Relaxed structures: Ibam SiSe2(010) on Fdd2 Sr3P4(100)

3 cells of SiSe2(010) on 2 of Sr3P4(100), with [100] along [001]; the film is strained by −1.1% and −2.8% in the plane and +3.8% along its normal. The learned potential PET-MAD placed the film on the substrate, for up to three pairs of terminations. DFT then relaxed up to 6 Å on each side of the interface, with the rest of the substrate held and the rest of the film rigid, and the same atoms of each slab alone.

The interface (56 P, 48 Se, 24 Si and 42 Sr atoms), relaxed in r2SCAN+rVV10:
170
Lattice="5.837 0 0 0 17.3558 0 0 0 57.6" pbc="T T F"
P 2.603 7.118 6.739
P 5.522 15.796 6.739
P 5.347 0.241 7.881
P 2.429 8.919 7.881
Sr 5.351 8.123 8.013
Sr 2.432 16.801 8.013
Sr 5.458 2.856 8.958
Sr 2.539 11.534 8.958
Sr 2.62 6.004 9.36
Sr 5.539 14.682 9.36
P 0.186 0.192 10.124
P 5.632 5.669 10.106
P 3.105 8.87 10.124
P 2.713 14.347 10.106
P 1.881 1.604 10.54
P 4.799 10.282 10.54
P 4.3 4.357 11.309
P 1.382 13.035 11.309
Sr 4.38 1.399 12.361
Sr 1.416 4.29 12.416
Sr 4.444 7.356 12.428
Sr 1.461 10.077 12.361
Sr 4.334 12.968 12.416
Sr 1.525 16.034 12.428
P 4.368 4.319 13.542
P 1.45 12.997 13.542
P 1.404 7.342 13.699
P 4.322 16.02 13.699
P 5.782 3.003 14.65
P 2.863 11.681 14.65
P 5.828 8.658 14.808
P 2.909 17.336 14.808
Sr 2.927 2.921 15.926
Sr 0.008 11.599 15.926
Sr 5.815 0 15.959
Sr 0.008 5.757 15.991
Sr 2.897 8.678 15.959
Sr 2.927 14.435 15.991
P 2.909 0.02 17.11
P 5.828 8.697 17.11
P 2.863 5.675 17.267
P 5.782 14.353 17.267
P 4.322 1.336 18.218
P 1.404 10.014 18.218
P 1.45 4.359 18.375
P 4.368 13.037 18.375
Sr 1.467 1.418 19.494
Sr 4.356 4.339 19.526
Sr 4.386 10.096 19.494
Sr 1.438 13.017 19.526
Sr 1.467 7.26 19.559
Sr 4.386 15.938 19.559
P 1.45 4.319 20.678
P 4.368 12.997 20.678
P 4.322 7.342 20.835
P 1.404 16.02 20.835
P 2.863 3.003 21.786
P 5.782 11.681 21.786
P 2.909 8.658 21.943
P 5.828 17.336 21.943
Sr 2.897 0 23.094
Sr 0.008 2.921 23.062
Sr 2.927 5.757 23.127
Sr 5.815 8.678 23.094
Sr 2.927 11.599 23.062
Sr 0.008 14.435 23.127
P 5.828 0.02 24.245
P 2.909 8.697 24.245
P 5.782 5.675 24.403
P 2.863 14.353 24.403
P 1.404 1.336 25.354
P 4.322 10.014 25.354
P 4.368 4.359 25.511
P 1.45 13.037 25.511
Sr 4.43 1.371 26.65
Sr 1.43 4.377 26.637
Sr 1.5 10.066 26.633
Sr 4.372 7.265 26.699
Sr 4.323 13.065 26.683
Sr 1.442 15.944 26.728
P 4.366 4.369 27.797
P 1.399 13.017 27.816
P 1.514 7.251 28.096
P 4.419 15.942 28.135
P 2.849 0 28.921
P 5.747 3.03 28.927
P 5.775 8.693 28.878
P 2.765 11.687 28.969
Sr 2.78 2.918 29.872
Sr 5.625 11.557 29.96
Sr 0.064 5.758 30.385
Sr 2.817 14.431 30.397
Sr 2.653 8.692 30.481
Sr 5.412 0.156 30.599
P 5.481 8.646 31.04
P 2.429 17.251 31.099
Se 5.702 14.075 31.69
Se 3.209 5.316 31.798
P 3.086 1.605 32.314
P 0.71 10.145 32.332
Se 3.215 8.572 33.637
Si 4.436 5.004 33.723
Se 0.446 6.379 33.652
Si 4.717 13.68 33.713
Se 0.349 17.187 33.704
Si 4.966 10.049 33.847
Se 2.939 15.104 33.785
Si 4.481 1.323 33.948
Se 3.53 11.805 34.001
Se 5.737 3.198 34.102
Si 4.738 7.483 34.911
Si 4.608 16.117 34.965
Se 3.529 5.734 35.736
Se 5.744 14.288 35.709
Se 5.755 9.247 35.913
Se 3.641 0.525 35.992
Se 0.515 0.237 38.368
Se 3.029 3.151 38.365
Se 0.515 6.022 38.368
Se 3.029 8.936 38.365
Se 0.515 11.808 38.368
Se 3.029 14.721 38.365
Si 1.772 1.694 39.59
Si 1.772 4.585 39.61
Si 1.772 7.48 39.59
Si 1.772 10.371 39.61
Si 1.772 13.265 39.59
Si 1.772 16.156 39.61
Se 3.025 0.259 40.836
Se 0.518 3.13 40.836
Se 3.025 6.045 40.836
Se 0.518 8.915 40.836
Se 3.025 11.83 40.836
Se 0.518 14.7 40.836
Se 0.11 0.258 43.369
Se 3.434 3.13 43.371
Se 0.11 6.043 43.369
Se 3.434 8.915 43.371
Se 0.11 11.829 43.369
Se 3.434 14.7 43.371
Si 4.691 1.693 44.614
Si 4.691 4.587 44.593
Si 4.691 7.478 44.614
Si 4.691 10.372 44.593
Si 4.691 13.263 44.614
Si 4.691 16.157 44.593
Se 3.437 0.237 45.839
Se 0.107 3.152 45.839
Se 3.437 6.022 45.839
Se 0.107 8.937 45.839
Se 3.437 11.807 45.839
Se 0.107 14.723 45.839
Se 0.515 0.239 48.413
Se 3.029 3.13 48.413
Se 0.515 6.024 48.413
Se 3.029 8.915 48.413
Se 0.515 11.809 48.413
Se 3.029 14.701 48.413
Si 1.769 1.687 49.643
Si 1.773 4.577 49.642
Si 1.769 7.472 49.643
Si 1.773 10.363 49.642
Si 1.769 13.257 49.643
Si 1.773 16.148 49.642
Se 3.012 0.241 50.885
Se 0.525 3.135 50.882
Se 3.012 6.027 50.885
Se 0.525 8.92 50.882
Se 3.012 11.812 50.885
Se 0.525 14.705 50.882

The strained slab of Ibam SiSe2(010) alone (48 Se and 24 Si atoms), relaxed in r2SCAN+rVV10:
72
Lattice="5.837 0 0 0 17.3558 0 0 0 30.72" pbc="T T F"
Se 0.054 0.27 6.591
Se 3.415 3.164 6.593
Se 0.054 6.056 6.591
Se 3.415 8.949 6.593
Se 0.054 11.841 6.591
Se 3.415 14.734 6.593
Si 4.654 1.717 7.836
Si 4.654 4.61 7.837
Si 4.654 7.502 7.836
Si 4.654 10.395 7.837
Si 4.654 13.287 7.836
Si 4.654 16.18 7.837
Se 3.39 0.271 9.066
Se 0.082 3.163 9.065
Se 3.39 6.057 9.066
Se 0.082 8.948 9.065
Se 3.39 11.842 9.066
Se 0.082 14.734 9.065
Se 0.483 0.267 11.626
Se 2.997 3.18 11.624
Se 0.483 6.052 11.626
Se 2.997 8.966 11.624
Se 0.483 11.837 11.626
Se 2.997 14.751 11.624
Si 1.74 1.724 12.848
Si 1.74 7.509 12.848
Si 1.74 13.294 12.848
Si 1.74 4.615 12.868
Si 1.74 10.4 12.868
Si 1.74 16.186 12.868
Se 2.993 0.289 14.094
Se 0.486 3.159 14.094
Se 2.993 6.074 14.094
Se 0.486 8.945 14.094
Se 2.993 11.86 14.094
Se 0.486 14.73 14.094
Se 0.078 0.288 16.627
Se 3.402 3.159 16.63
Se 0.078 6.073 16.627
Se 3.402 8.945 16.63
Se 0.078 11.858 16.627
Se 3.402 14.73 16.63
Si 4.659 1.722 17.872
Si 4.659 4.617 17.851
Si 4.659 7.508 17.872
Si 4.659 10.402 17.851
Si 4.659 13.293 17.872
Si 4.659 16.187 17.851
Se 3.404 0.267 19.097
Se 0.075 3.182 19.097
Se 3.404 6.052 19.097
Se 0.075 8.967 19.097
Se 3.404 11.837 19.097
Se 0.075 14.752 19.097
Se 0.482 0.269 21.671
Se 2.997 3.16 21.671
Se 0.482 6.054 21.671
Se 2.997 8.945 21.671
Se 0.482 11.839 21.671
Se 2.997 14.73 21.671
Si 1.737 1.716 22.901
Si 1.741 4.607 22.901
Si 1.737 7.502 22.901
Si 1.741 10.392 22.901
Si 1.737 13.287 22.901
Si 1.741 16.177 22.901
Se 2.98 0.271 24.143
Se 0.493 3.164 24.14
Se 2.98 6.056 24.143
Se 0.493 8.949 24.14
Se 2.98 11.842 24.143
Se 0.493 14.735 24.14
